Relaxed structures: Cd0.0625Mg0.9375Se/InAs on InAs(110)

Each layer is strained to the substrate's lattice, and an alloy is one quasirandom cell.

Bulk Cd0.0625Mg0.9375Se, strained in its (110) plane (1 Cd, 15 Mg and 16 Se atoms), relaxed in r2SCAN+rVV10:
32
Lattice="8.6069 0 0 0 12.172 0 0 0 8.2445" pbc="T T T"
Se 2.156 4.591 1.031
Se 6.451 4.591 1.031
Mg 0 6.074 1.031
Mg 4.303 6.076 1.03
Se 2.209 10.628 1.031
Se 6.397 10.628 1.03
Cd 0 12.133 1.03
Mg 4.303 12.162 1.031
Se 4.304 1.539 3.092
Se 0 1.591 3.136
Mg 2.175 3.025 3.091
Mg 6.433 3.025 3.091
Se 0 7.637 3.091
Se 4.303 7.614 3.104
Mg 2.164 9.097 3.103
Mg 6.442 9.097 3.103
Se 2.15 4.587 5.152
Se 6.457 4.587 5.152
Mg 4.303 6.037 5.152
Mg 0 6.077 5.152
Se 2.152 10.678 5.153
Se 6.455 10.678 5.153
Mg 0 12.161 5.153
Mg 4.303 12.157 5.154
Se 4.303 1.54 7.215
Se 0 1.592 7.17
Mg 2.174 3.026 7.214
Mg 6.433 3.026 7.214
Se 0 7.636 7.213
Se 4.303 7.614 7.201
Mg 2.165 9.096 7.203
Mg 6.442 9.096 7.203

A superlattice of the two layers (32 As, 2 Cd, 32 In, 30 Mg and 32 Se atoms), relaxed in r2SCAN:
128
Lattice="8.6069 0 0 0 12.172 0 0 0 33.7027" pbc="T T T"
Cd 0 12.159 0.995
Se 2.153 4.546 1.078
Se 6.454 4.546 1.078
Mg 0 6.026 1.065
Mg 4.303 6.029 1.065
Se 2.194 10.592 1.077
Se 6.413 10.592 1.077
Mg 4.304 12.113 1.069
Se 4.304 1.486 3.137
Mg 2.159 2.953 3.123
Mg 6.448 2.953 3.123
Se 0 7.566 3.136
Se 4.303 7.563 3.138
Mg 2.153 9.02 3.126
Mg 6.454 9.02 3.126
Se 0 1.53 3.185
Se 2.156 4.54 5.161
Se 6.451 4.54 5.161
Mg 0 6 5.181
Mg 4.303 6 5.18
Se 2.152 10.613 5.16
Se 6.455 10.613 5.16
Mg 0 12.081 5.175
Mg 4.304 12.084 5.18
Se 0 1.534 7.177
Se 4.303 1.493 7.225
Mg 2.161 2.977 7.214
Mg 6.446 2.977 7.214
Se 0 7.573 7.227
Se 4.303 7.565 7.225
Mg 2.156 9.036 7.204
Mg 6.451 9.036 7.204
Se 2.153 4.536 9.271
Se 6.454 4.536 9.271
Mg 0 6.006 9.279
Mg 4.303 6.007 9.282
Se 2.21 10.57 9.271
Se 6.397 10.57 9.271
Cd 0 12.082 9.288
Mg 4.303 12.104 9.278
Se 4.304 1.491 11.337
Mg 2.162 2.973 11.323
Mg 6.445 2.973 11.323
Se 0 7.567 11.338
Se 4.303 7.556 11.349
Mg 2.157 9.027 11.331
Mg 6.45 9.027 11.331
Se 0 1.534 11.405
Se 2.153 4.534 13.371
Se 6.454 4.534 13.371
Mg 0 5.987 13.382
Mg 4.303 5.984 13.393
Se 2.152 10.614 13.36
Se 6.455 10.614 13.36
Mg 0 12.07 13.396
Mg 4.303 12.072 13.375
Se 0 1.5 15.429
Se 4.303 1.5 15.413
Mg 2.151 2.979 15.43
Mg 6.455 2.979 15.43
Se 0 7.591 15.416
Se 4.303 7.594 15.422
Mg 2.152 9.07 15.428
Mg 6.455 9.07 15.428
As 2.152 4.566 17.478
As 6.454 4.566 17.478
As 2.151 10.652 17.479
As 6.455 10.652 17.479
In 0 6.054 17.65
In 4.303 6.055 17.654
In 0 12.139 17.658
In 4.303 12.139 17.652
As 0 1.608 19.707
As 4.303 1.607 19.704
In 2.152 3.141 19.684
In 6.455 3.141 19.684
As 0 7.693 19.704
As 4.303 7.693 19.706
In 2.152 9.226 19.683
In 6.455 9.226 19.683
In 0 0.075 21.854
In 4.303 0.075 21.855
As 2.152 4.635 21.858
As 6.455 4.635 21.858
In 0 6.162 21.855
In 4.303 6.161 21.855
As 2.152 10.721 21.858
As 6.455 10.721 21.858
As 0 1.594 24.009
As 4.303 1.593 24.013
In 2.152 3.116 24.014
In 6.455 3.116 24.014
As 0 7.678 24.014
As 4.303 7.678 24.012
In 2.152 9.201 24.014
In 6.455 9.201 24.014
In 0 0.071 26.16
In 4.303 0.072 26.169
As 2.152 4.636 26.17
As 6.455 4.636 26.17
In 0 6.16 26.171
In 4.303 6.159 26.167
As 2.152 10.721 26.17
As 6.455 10.721 26.17
As 0 1.59 28.313
As 4.303 1.59 28.328
In 2.152 3.116 28.325
In 6.455 3.116 28.325
As 0 7.68 28.328
As 4.303 7.683 28.32
In 2.152 9.207 28.329
In 6.455 9.207 28.329
In 0 0.081 30.474
In 4.303 0.098 30.504
As 2.153 4.656 30.47
As 6.454 4.656 30.47
In 0 6.187 30.504
In 4.303 6.186 30.489
As 2.156 10.73 30.487
As 6.451 10.73 30.487
In 2.175 3.035 32.535
In 6.432 3.035 32.535
In 2.157 9.087 32.54
In 6.45 9.087 32.54
As 0 1.576 32.633
As 4.303 1.52 32.715
As 0 7.606 32.713
As 4.303 7.592 32.702
